Relaxed point defects in Zn7Cu6Al4Se16 (I-43m)

Each is one defect in a periodic cell, named by the atoms that it adds and removes. Nearby atoms may have rearranged, and its site needn't be the most stable one. Unless it was free, the lattice is the bulk crystal's, which may come from another functional.

One Zn vacancy (Al8Cu12Se32Zn13), relaxed in r2SCAN:
65
Lattice="0 0 -11.2462 0 11.2462 0 11.2462 0 0" pbc="T T T"
Cu 0.001 2.755 -11.244
Zn 5.624 2.834 -11.245
Se 1.386 1.383 -9.864
Se 7.062 1.391 -9.855
Se 9.855 4.187 -9.854
Se 1.393 7.061 -9.854
Se 4.187 9.853 -9.853
Se 9.865 9.862 -9.862
Se 4.216 4.216 -9.787
Se 7.031 7.031 -9.787
Cu 0.001 0.003 -8.492
Al 2.754 2.753 -8.493
Al 8.48 2.767 -8.479
Al 2.771 8.476 -8.476
Al 8.493 8.494 -8.494
Zn 5.624 0.001 -8.412
Zn -0.001 5.625 -8.412
Cu 5.624 5.623 -8.361
Se 9.855 1.392 -7.06
Se 7.076 4.17 -7.076
Se 4.174 7.071 -7.071
Se 1.393 9.854 -7.061
Se 4.216 1.459 -7.03
Se 1.458 4.215 -7.031
Se 9.786 7.031 -7.031
Se 7.031 9.787 -7.031
Zn 2.834 0 -5.623
Zn 8.412 0 -5.623
Zn -0.001 2.834 -5.621
Cu 5.624 2.885 -5.623
Cu 2.88 5.623 -5.623
Zn 5.629 5.623 -5.623
Cu 8.36 5.623 -5.623
Zn -0.001 8.412 -5.625
Cu 5.624 8.361 -5.623
Se 1.393 1.392 -4.185
Se 7.031 1.459 -4.215
Se 4.174 4.175 -4.175
Se 9.786 4.216 -4.216
Se 1.458 7.031 -4.215
Se 7.076 7.076 -4.17
Se 4.216 9.787 -4.216
Se 9.855 9.854 -4.187
Cu 5.624 5.623 -2.885
Al 2.771 2.77 -2.77
Al 8.493 2.752 -2.752
Zn -0.001 5.621 -2.834
Al 2.754 8.493 -2.753
Al 8.48 8.479 -2.767
Cu 0.001 11.244 -2.755
Zn 5.624 11.245 -2.834
Se 7.031 4.215 -1.459
Se 4.216 7.03 -1.459
Se 4.187 1.393 -1.393
Se 9.865 1.384 -1.384
Se 1.393 4.185 -1.392
Se 9.855 7.06 -1.392
Se 1.386 9.864 -1.383
Se 7.062 9.855 -1.391
Cu 2.761 0 0
Cu 8.496 0 0
Zn 2.834 5.623 0
Zn 8.412 5.623 0
Zn 5.624 8.412 -0.001
Cu 0.001 8.492 -0.003
